Relaxed point defects in Sc2S3 (Fddd)

Each is one defect in a periodic cell, named by the atoms that it adds and removes. Nearby atoms may have rearranged, and its site needn't be the most stable one. Unless it was free, the lattice is the bulk crystal's, which may come from another functional.

Ge in place of one Sc atom (GeS36Sc23, charge +1), relaxed in r2SCAN:
60
Lattice="0 -10.4182 0 0 -5.2091 11.0591 -11.1225 -5.2091 0" pbc="T T T"
S -10.17 -12.045 0.931
Sc -6.465 -9.124 0.89
S -10.223 -6.175 0.938
Sc -2.806 -3.89 0.892
S -2.71 -11.754 0.984
S -6.561 -11.678 0.984
S -6.43 -6.56 0.97
S -2.836 -6.451 0.972
Ge -10.223 -14.318 1.301
S -8.43 -14.326 2.735
Sc -4.634 -11.715 2.693
S -8.309 -9.124 2.723
Sc -8.294 -6.579 2.728
Sc -0.966 -6.436 2.73
S -0.96 -3.895 2.723
Sc -0.959 -11.765 2.841
Sc -8.315 -11.675 2.84
S -4.701 -9.113 2.76
S -0.862 -9.109 2.753
Sc -4.634 -6.507 2.795
S -4.568 -3.898 2.764
S -10.127 -16.878 4.524
S -10.262 -11.76 4.531
S -2.831 -11.758 4.54
S -6.436 -11.684 4.536
S -6.549 -6.553 4.538
S -2.716 -6.466 4.537
Sc -6.475 -9.12 4.63
Sc -2.792 -3.902 4.631
Sc -10.194 -14.319 4.699
Sc -8.351 -16.941 6.445
Sc -0.913 -6.49 6.447
S -8.398 -14.367 6.502
S -4.563 -14.269 6.496
Sc -4.635 -11.716 6.459
S -4.696 -9.163 6.49
S -8.286 -9.072 6.481
S -0.867 -9.066 6.5
S -0.977 -3.943 6.492
Sc -6.473 -14.331 8.241
Sc -2.791 -9.099 8.24
S -10.124 -16.923 8.289
S -6.529 -16.933 8.256
S -10.265 -11.72 8.289
S -6.421 -11.735 8.286
S -2.841 -11.694 8.284
Sc -10.185 -9.107 8.276
Sc -6.522 -9.137 8.345
S -2.73 -6.495 8.264
Sc -10.197 -14.319 8.363
Sc -2.743 -14.292 8.351
Sc -8.289 -16.98 10.076
S -8.283 -14.407 10.085
S -0.869 -14.359 10.073
S -4.687 -14.279 10.076
Sc -4.631 -11.72 10.127
S -4.575 -9.16 10.071
S -8.376 -9.078 10.057
S -0.98 -9.03 10.09
Sc -0.97 -6.462 10.084

Ge in place of one Sc atom (GeS36Sc23, atomic moments summing to 0.7 μB), relaxed in r2SCAN:
60
Lattice="0 -10.4182 0 0 -5.2091 11.0591 -11.1225 -5.2091 0" pbc="T T T"
Sc -10.19 -14.321 0.911
Sc -6.491 -9.114 0.912
Sc -2.755 -3.899 0.914
S -10.126 -11.762 0.979
S -2.711 -11.757 0.985
S -6.537 -11.674 0.99
S -6.417 -6.555 0.984
S -10.249 -6.461 0.982
S -2.836 -6.457 0.988
Sc -4.621 -11.724 2.718
Sc -8.331 -6.52 2.71
Sc -0.912 -6.508 2.712
S -8.401 -14.327 2.773
Sc -8.334 -11.718 2.817
Sc -0.92 -11.728 2.818
S -8.268 -9.119 2.773
S -4.7 -9.119 2.767
S -0.854 -9.118 2.777
Sc -4.629 -6.518 2.825
S -4.55 -3.912 2.77
S -0.982 -3.909 2.772
S -10.125 -16.883 4.548
Sc -10.185 -14.328 4.589
S -10.246 -11.772 4.553
S -2.83 -11.769 4.563
S -6.419 -11.675 4.556
Sc -6.476 -9.115 4.62
S -6.549 -6.55 4.563
S -2.703 -6.476 4.558
Sc -2.77 -3.909 4.619
Sc -8.337 -16.941 6.457
S -4.568 -14.28 6.513
Sc -4.628 -11.721 6.456
S -4.683 -9.162 6.516
S -8.273 -9.076 6.51
Sc -0.915 -6.5 6.455
S -0.976 -3.947 6.513
S -8.435 -14.355 6.563
S -0.811 -9.085 6.561
Ge -10.184 -14.319 8.224
Sc -10.185 -9.112 8.247
S -10.11 -16.912 8.297
S -6.536 -16.941 8.291
Sc -6.456 -14.339 8.275
S -10.26 -11.741 8.293
S -6.414 -11.728 8.302
S -2.839 -11.716 8.3
Sc -2.791 -9.103 8.273
S -2.714 -6.501 8.291
Sc -2.765 -14.32 8.351
Sc -6.487 -9.126 8.354
Sc -8.325 -16.919 10.139
S -8.265 -14.382 10.065
S -0.853 -14.38 10.083
S -4.67 -14.285 10.096
Sc -4.626 -11.726 10.146
S -4.576 -9.168 10.094
S -8.397 -9.072 10.085
S -0.983 -9.065 10.063
Sc -0.923 -6.532 10.137

Ge in place of one Sc atom (GeS72Sc47, charge -1), relaxed in r2SCAN:
120
Lattice="-7.415 -5.2091 11.0591 7.415 -5.2091 11.0591 3.7075 10.4182 11.0591" pbc="T T T"
Sc -0.926 -1.305 2.826
S 0.983 -1.263 4.554
Sc 0.926 1.299 4.631
Sc 2.773 -1.321 6.462
S 2.746 1.228 6.489
S -0.896 1.37 6.488
Ge 0.924 1.299 8.234
S 1.027 -1.353 8.289
S -2.848 -1.294 8.303
S 4.58 -1.318 8.295
S 0.823 3.956 8.295
Sc -2.776 -3.897 8.353
Sc 4.637 -3.909 8.355
S -0.864 -3.956 10.084
S 6.554 -3.952 10.086
S -4.694 -3.859 10.085
S 2.735 -3.868 10.092
Sc 2.789 -1.287 10.141
S 2.928 1.226 10.128
S -1.075 1.387 10.127
S 2.713 6.561 10.089
Sc -6.49 -3.906 11.984
Sc 0.933 -3.9 11.975
S 0.989 -1.345 12.041
S -2.852 -1.247 12.047
Sc -2.806 1.322 11.978
Sc 4.658 1.282 11.978
S 0.86 3.953 12.039
Sc 0.914 6.51 11.978
S 4.59 -1.278 12.057
S 4.705 3.853 12.051
S -4.704 -3.908 13.827
S -0.855 -3.901 13.828
S 2.707 -3.905 13.834
S 6.557 -3.914 13.83
Sc -0.928 -1.292 13.768
Sc 6.489 -1.306 13.784
S -1.01 1.308 13.837
S 2.853 1.302 13.825
Sc 2.778 3.901 13.766
S 2.706 6.509 13.828
Sc -0.93 -6.507 13.887
Sc -4.637 -1.3 13.889
Sc 2.789 -1.298 13.879
S 6.436 1.297 13.856
Sc -0.934 3.907 13.877
Sc 6.489 3.899 13.892
S -2.838 -6.56 15.614
S 4.574 -6.558 15.617
S 0.986 -6.465 15.615
S 8.286 -1.353 15.622
S -2.72 -1.259 15.615
S 0.865 -1.346 15.609
S 4.689 -1.249 15.615
S 4.565 3.867 15.611
S 0.983 3.952 15.61
Sc 0.924 -3.905 15.689
Sc -2.79 1.3 15.689
Sc 4.628 1.305 15.682
Sc 0.929 6.509 15.682
Sc 2.784 -6.504 17.514
Sc -0.929 -1.305 17.511
Sc 6.494 -1.287 17.523
Sc 2.774 3.907 17.506
S 2.72 -3.953 17.573
S -0.87 -3.856 17.574
S -4.58 1.35 17.582
S -0.992 1.256 17.58
S 6.41 1.282 17.573
S 2.826 1.35 17.573
S 2.722 6.462 17.572
S 6.564 6.53 17.567
S -0.865 6.561 17.574
Sc -2.787 -3.927 19.34
Sc 4.637 -3.883 19.339
Sc 0.919 1.304 19.308
Sc 8.318 1.304 19.309
Sc 4.654 6.51 19.305
S 0.994 -6.515 19.355
Sc 0.926 -3.908 19.403
S -2.713 -1.309 19.362
S 0.858 -1.299 19.356
S 4.684 -1.284 19.356
Sc -2.789 1.291 19.417
Sc 4.627 1.306 19.413
S -2.847 3.902 19.364
S 0.991 3.911 19.358
S 4.556 3.903 19.355
S 8.416 3.912 19.361
S -0.87 1.254 21.15
S 2.711 1.347 21.147
Sc 2.777 -6.507 21.208
S 2.807 -3.955 21.152
S -0.954 -3.86 21.151
Sc -0.924 -1.308 21.209
Sc 6.474 -1.312 21.201
S 6.528 1.269 21.155
Sc 2.779 3.905 21.206
Sc 10.197 3.907 21.209
Sc 0.925 1.303 23.044
S 0.987 -6.561 23.105
S 0.865 -1.253 23.107
S 4.676 -1.325 23.12
S 0.986 3.862 23.104
S 8.402 3.862 23.106
S -2.84 3.951 23.106
S 4.57 3.955 23.105
Sc 2.777 -1.297 24.845
Sc -0.926 3.908 24.842
Sc 6.486 3.911 24.836
S 2.83 -3.9 24.913
S -0.858 1.301 24.892
S 2.714 1.309 24.889
S 6.556 1.306 24.897
S 0.987 -1.254 26.686
S 4.576 -1.349 26.681
Sc 0.931 1.305 26.739
Sc 2.783 -1.304 28.574
S 2.73 1.255 28.63
Sc 4.636 1.301 30.365
